Relaxed structures from a DFT study of the aqueous cleavage of the Si-N bond of Si(CH3)(NH2)2-NHSiH3 (a cluster model of SiCN) by H3PO4; 3 further explicit waters

They can include metastable forms and fragments. Learned potentials proposed many of the starting structures.

The reactants' complex (1 C, 20 H, 3 N, 7 O, 1 P and 2 Si atoms, singlet), relaxed in B3LYP-D4 in a continuum of water:
34
pbc="F F F"
C 2.446 -0.298 -2.357
Si 1.072 0.467 -1.399
N 0.597 2.087 -1.789
N 1.72 0.698 0.302
N -0.326 -0.493 -1.298
Si -0.612 -2.181 -1.576
O -1.156 3.193 0.034
P -1.679 2.17 1.142
O -0.495 1.469 1.785
O -2.608 2.9 2.057
O -2.467 1.109 0.226
O -2.992 -1.242 1.304
O -0.545 -1.1 2.523
O 1.853 -1.909 1.422
H 2.145 -0.466 -3.403
H 2.747 -1.264 -1.921
H 3.321 0.372 -2.351
H -0.512 2.789 -0.629
H 0.075 2.183 -2.664
H 0.961 1.09 0.917
H 2.536 1.319 0.365
H 1.004 -1.717 1.892
H 0.5 -2.716 -2.395
H -0.692 -2.962 -0.316
H -1.896 -2.355 -2.298
H -2.157 -1.335 1.825
H 1.978 -0.221 0.726
H -3.707 -1.25 1.959
H -1.13 0.002 -0.89
H 1.347 2.783 -1.796
H -0.524 -0.125 2.309
H -0.574 -1.153 3.49
H 2.495 -2.096 2.122
H -2.725 0.251 0.684

The products' complex (1 C, 20 H, 3 N, 7 O, 1 P and 2 Si atoms, singlet), relaxed in B3LYP-D4 in a continuum of water:
34
pbc="F F F"
C -1.439 -1.977 0.643
Si -0.386 -0.888 -0.439
N 1.31 -1.445 0.388
N -1.961 -0.184 -1.394
N 1.304 -0.188 3.072
Si -0.168 -0.323 3.977
O 0.059 3.042 -0.648
P 0.932 1.87 0.008
O 2.047 1.454 -0.919
O 1.304 2.318 1.386
O -0.115 0.667 0.108
O 0.138 -1.416 -1.941
O -0.945 2.183 -2.974
O 1.302 0.764 -3.429
H -2.183 -1.367 1.18
H -0.868 -2.552 1.386
H -1.995 -2.69 0.013
H 2.125 -1.006 -0.054
H 1.325 -1.143 1.388
H -2.644 0.213 -0.741
H -1.713 0.575 -2.046
H 2.163 -0.479 3.541
H -1.263 0.215 3.136
H -0.177 0.413 5.273
H -0.42 -1.755 4.28
H -0.333 2.801 -1.536
H -2.452 -0.902 -1.935
H 0.939 -1.958 -1.97
H 1.468 -2.457 0.371
H 1.453 0.719 2.609
H -0.133 1.721 -3.317
H -1.226 2.799 -3.667
H 0.883 -0.086 -3.193
H 1.668 1.062 -2.555

An intermediate (1 C, 20 H, 3 N, 7 O, 1 P and 2 Si atoms, singlet), relaxed in B3LYP-D4 in a continuum of water:
34
pbc="F F F"
C -2.539 0.202 1.377
Si -0.852 -0.087 0.632
N -1.641 -0.554 -1.14
N 0.053 0.52 2.301
N -0.015 -1.596 0.72
Si -0.003 -3.035 -0.244
O 0.021 2.512 -2.262
P 0.813 1.701 -1.276
O -0.154 1.259 -0.094
O 2.031 2.338 -0.662
O 1.211 0.33 -2.004
O -2.642 2.01 -2.204
O 3.082 -1.04 -0.687
O 2.865 0.779 1.361
H -2.562 -0.099 2.436
H -3.34 -0.338 0.851
H -2.776 1.279 1.334
H -2.306 -1.333 -1.128
H -0.942 -0.749 -1.865
H 1.075 0.596 2.164
H -0.274 1.454 2.566
H 3.95 -0.945 -1.109
H 0.435 -2.781 -1.64
H -1.353 -3.655 -0.33
H 0.929 -3.992 0.397
H -1.682 2.262 -2.232
H -0.112 -0.086 3.11
H 0.603 -1.693 1.525
H -3.025 2.561 -1.506
H -2.163 0.273 -1.483
H 3.13 -0.478 0.125
H 1.92 -0.201 -1.532
H 2.627 1.457 0.671
H 3.638 1.129 1.827

An intermediate (1 C, 20 H, 3 N, 7 O, 1 P and 2 Si atoms, singlet), relaxed in B3LYP-D4 in a continuum of water:
34
pbc="F F F"
C 0.246 -2.674 0.124
Si 0.541 -0.836 0.23
N 0.238 -0.816 2.174
N 2.119 -0.149 0.464
N 0.771 -0.596 -1.77
Si -0.689 -0.909 -2.781
O -1.64 2.375 -0.729
P -1.555 1.477 0.476
O -0.592 2.123 1.582
O -2.836 1.109 1.165
O -0.811 0.139 0.036
O 0.721 2.417 -2.038
O 1.772 2.68 0.512
O -2.65 -1.278 2.448
H -0.823 -2.898 0.263
H 0.797 -3.181 0.932
H 0.566 -3.117 -0.831
H -0.73 -1.116 2.389
H 0.873 -1.429 2.694
H 2.804 -0.219 -0.287
H 2.586 -0.31 1.355
H 1.033 0.394 -1.922
H -1.401 0.366 -2.965
H -0.22 -1.435 -4.083
H -1.535 -1.912 -2.109
H -0.195 2.454 -1.654
H 2.008 1.717 0.543
H 1.567 -1.155 -2.099
H 0.711 2.997 -2.814
H 0.334 0.125 2.569
H 0.287 2.441 1.209
H 1.52 2.798 -0.432
H -3.029 -1.183 3.334
H -2.788 -0.397 2.012

An intermediate (1 C, 20 H, 3 N, 7 O, 1 P and 2 Si atoms, singlet), relaxed in B3LYP-D4 in a continuum of water:
34
pbc="F F F"
C -2.107 0.158 1.699
Si -1.358 -0.279 0.035
N -1.278 1.016 -1.153
N -3.264 -0.672 -0.641
N -0.934 -1.926 -0.32
Si 0.627 -2.653 -0.188
O 2.56 0.525 1.675
P 1.42 1.076 0.886
O 0.38 0.002 0.53
O 0.739 2.25 1.685
O 1.873 1.772 -0.463
O 4.39 -0.909 0.257
O 3.302 0.202 -1.981
O -1.249 3.319 0.377
H -2.863 0.952 1.591
H -2.618 -0.723 2.121
H -1.357 0.497 2.426
H -1.967 1.042 -1.902
H -0.358 1.187 -1.557
H -3.294 -0.999 -1.612
H -3.725 -1.391 -0.075
H -1.661 -2.553 -0.656
H 0.45 -4.076 -0.595
H 1.647 -2.067 -1.094
H 1.19 -2.658 1.186
H 3.738 -0.44 0.838
H -3.865 0.157 -0.593
H -0.04 2.713 1.224
H 4.185 -1.851 0.36
H 3.755 -0.298 -1.251
H 2.395 1.172 -1.094
H 2.728 -0.452 -2.409
H -2.05 3.378 0.919
H -1.392 2.527 -0.226

An intermediate (1 C, 20 H, 3 N, 7 O, 1 P and 2 Si atoms, singlet), relaxed in B3LYP-D4 in a continuum of water:
34
pbc="F F F"
C -2.496 -0.337 0.866
Si -0.67 -0.17 0.594
N 0.313 0.141 2.143
N -0.337 -2.07 0.849
N -0.688 1.802 0.304
Si -1.386 2.293 -1.294
O 0.861 -1.8 -2.67
P 1.411 -0.869 -1.602
O 2.144 0.347 -2.146
O 2.173 -1.592 -0.491
O 0.077 -0.24 -0.866
O 2.157 2.238 -0.262
O -1.2 -3.232 -1.7
O 2.974 0.142 1.394
H -2.929 -0.949 0.058
H -2.67 -0.878 1.811
H -3.037 0.618 0.909
H 1.359 0.143 1.94
H 0.166 -0.578 2.862
H -0.648 -2.475 1.737
H 0.671 -2.259 0.727
H 2.8 -0.546 0.691
H -2.045 3.602 -1.091
H -0.282 2.406 -2.259
H -2.379 1.281 -1.701
H 2.185 1.598 -1.034
H -0.801 -2.592 0.081
H 2.581 3.052 -0.572
H -1.153 2.302 1.072
H 0.112 1.04 2.596
H -2.01 -2.815 -2.027
H -0.456 -2.713 -2.118
H 2.9 0.988 0.902
H 0.302 2.123 0.295

A reactant or product on its own (1 C, 9 H, 2 N, 4 O, 1 P and 1 Si atoms, singlet), relaxed in B3LYP-D4 in a continuum of water:
18
pbc="F F F"
C 0.744 -0.623 1.68
Si 0.751 -0.194 -0.101
N -0.254 -1.516 -0.933
N 2.276 -0.066 -0.787
O -0.138 1.126 -0.517
P -1.726 1.46 -0.448
O -1.985 2.58 -1.393
O -2.469 0.164 -0.567
O -1.923 1.938 1.08
H 1.335 -1.536 1.86
H 1.177 0.197 2.274
H -0.286 -0.801 2.027
H -1.258 -1.239 -0.849
H -0.05 -1.601 -1.937
H 2.441 0.261 -1.737
H 3.088 -0.532 -0.387
H -0.133 -2.451 -0.524
H -1.588 2.833 1.258
